Relaxed surfaces of NiBaSr2O4 (Immm)

Miller indices refer to the conventional cell with roughly a = 6.0 Å, b = 11.3 Å, c = 3.6 Å. A slab's termination, or an adsorbate's site, needn't be the most stable one. Unless it was free, the lattice is the bulk crystal's, which may come from another functional.

A (101) slab (6 Ba, 6 Ni, 24 O and 12 Sr atoms), relaxed in RPBE:
48
Lattice="7.1512 0 0 0 11.6071 0 0 0 25.4459" pbc="T T F"
Ba 0.815 5.804 8.028
Ni 6.165 0 8.101
O 6.102 1.717 8.315
O 6.102 9.89 8.315
O 2.382 4.154 8.797
O 2.382 7.453 8.797
Sr 4.501 3.284 9.397
Sr 4.501 8.323 9.397
Sr 1.057 2.317 9.464
Sr 1.057 9.29 9.464
O 6.728 4.419 10.255
O 6.728 7.188 10.255
O 3.221 1.411 10.592
O 3.221 10.196 10.592
Ni 5.617 5.804 11.001
Ni 2.034 0 11.218
Ba 5.343 0 11.228
Ba 2.141 5.804 11.178
O 4.467 4.401 11.776
O 4.467 7.206 11.776
O 0.837 1.394 11.851
O 0.837 10.213 11.851
Sr 6.606 3.329 12.628
Sr 6.606 8.278 12.628
Sr 3.004 2.474 12.818
Sr 3.004 9.133 12.818
O 1.622 4.409 13.595
O 1.622 7.198 13.595
O 5.143 1.403 13.67
O 5.143 10.205 13.67
Ni 0.425 5.804 14.228
Ba 4.267 5.804 14.218
Ba 0.317 0 14.267
Ni 3.993 0 14.444
O 6.389 4.392 14.854
O 6.389 7.215 14.854
O 2.881 1.385 15.191
O 2.881 10.222 15.191
Sr 5.109 2.519 16.049
Sr 1.401 3.487 15.982
Sr 1.401 8.121 15.982
Sr 5.109 9.088 16.049
O 0.076 1.649 16.649
O 0.076 9.958 16.649
O 3.507 4.086 17.13
O 3.507 7.521 17.13
Ni 3.444 5.804 17.345
Ba 1.644 0 17.418

A (101) slab with H added as an adsorbate (6 Ba, 1 H, 6 Ni, 24 O and 12 Sr atoms), relaxed in RPBE with the first 30 atoms held:
49
Lattice="7.1512 0 0 0 11.6071 0 0 0 25.4459" pbc="T T F"
Ba 0.815 5.804 6.778
Ni 6.165 0 6.851
O 6.102 1.717 7.065
O 6.102 9.89 7.065
O 2.382 4.154 7.547
O 2.382 7.453 7.547
Sr 4.501 3.284 8.147
Sr 4.501 8.323 8.147
Sr 1.057 2.317 8.214
Sr 1.057 9.29 8.214
O 6.728 4.419 9.005
O 6.728 7.188 9.005
O 3.221 1.411 9.342
O 3.221 10.196 9.342
Ni 5.617 5.804 9.751
Ba 2.141 5.804 9.928
Ni 2.034 0 9.968
Ba 5.343 0 9.978
O 4.467 4.401 10.526
O 4.467 7.206 10.526
O 0.837 1.394 10.601
O 0.837 10.213 10.601
Sr 6.606 3.329 11.378
Sr 6.606 8.278 11.378
Sr 3.004 2.474 11.568
Sr 3.004 9.133 11.568
O 1.622 4.409 12.345
O 1.622 7.198 12.345
O 5.143 1.403 12.42
O 5.143 10.205 12.42
Ba 4.274 5.781 12.939
Ba 0.323 11.535 12.855
Ni 0.432 5.795 12.985
Ni 4.008 0.007 13.22
O 6.432 4.334 13.637
O 6.387 7.214 13.629
O 2.9 10.222 13.947
O 2.841 1.411 14.035
Sr 1.473 3.609 14.748
Sr 1.386 8.092 14.723
Sr 5.084 2.626 14.782
Sr 5.128 9.063 14.805
O 0.113 10.098 15.286
O 3.609 4.365 15.521
Ni 3.456 6.071 16.011
Ba 1.925 11.424 16.042
O 0.068 1.985 16.105
O 3.415 7.825 16.111
H 7.063 2.167 17.045

A (101) slab with H added as an adsorbate (6 Ba, 1 H, 6 Ni, 24 O and 12 Sr atoms), relaxed in RPBE with the first 30 atoms held:
49
Lattice="7.1512 0 0 0 11.6071 0 0 0 25.4459" pbc="T T F"
Ba 0.815 5.804 6.778
Ni 6.165 0 6.851
O 6.102 1.717 7.065
O 6.102 9.89 7.065
O 2.382 4.154 7.547
O 2.382 7.453 7.547
Sr 4.501 3.284 8.147
Sr 4.501 8.323 8.147
Sr 1.057 2.317 8.214
Sr 1.057 9.29 8.214
O 6.728 4.419 9.005
O 6.728 7.188 9.005
O 3.221 1.411 9.342
O 3.221 10.196 9.342
Ni 5.617 5.804 9.751
Ba 2.141 5.804 9.928
Ni 2.034 0 9.968
Ba 5.343 0 9.978
O 4.467 4.401 10.526
O 4.467 7.206 10.526
O 0.837 1.394 10.601
O 0.837 10.213 10.601
Sr 6.606 3.329 11.378
Sr 6.606 8.278 11.378
Sr 3.004 2.474 11.568
Sr 3.004 9.133 11.568
O 1.622 4.409 12.345
O 1.622 7.198 12.345
O 5.143 1.403 12.42
O 5.143 10.205 12.42
Ba 0.311 0.036 12.897
Ba 4.251 5.813 12.933
Ni 0.433 5.807 12.993
Ni 4.028 0 13.217
O 6.393 4.381 13.64
O 6.421 7.255 13.643
O 2.924 1.408 13.946
O 2.88 10.209 14.037
Sr 1.384 3.495 14.727
Sr 1.396 8.099 14.728
Sr 5.022 8.944 14.747
Sr 5.152 2.561 14.814
O 0.123 1.445 15.355
O 3.491 7.23 15.504
O 7.119 10.011 15.663
H 6.787 10.927 15.776
Ba 2.108 0.227 16.032
Ni 3.403 5.52 15.996
O 3.411 3.762 16.108
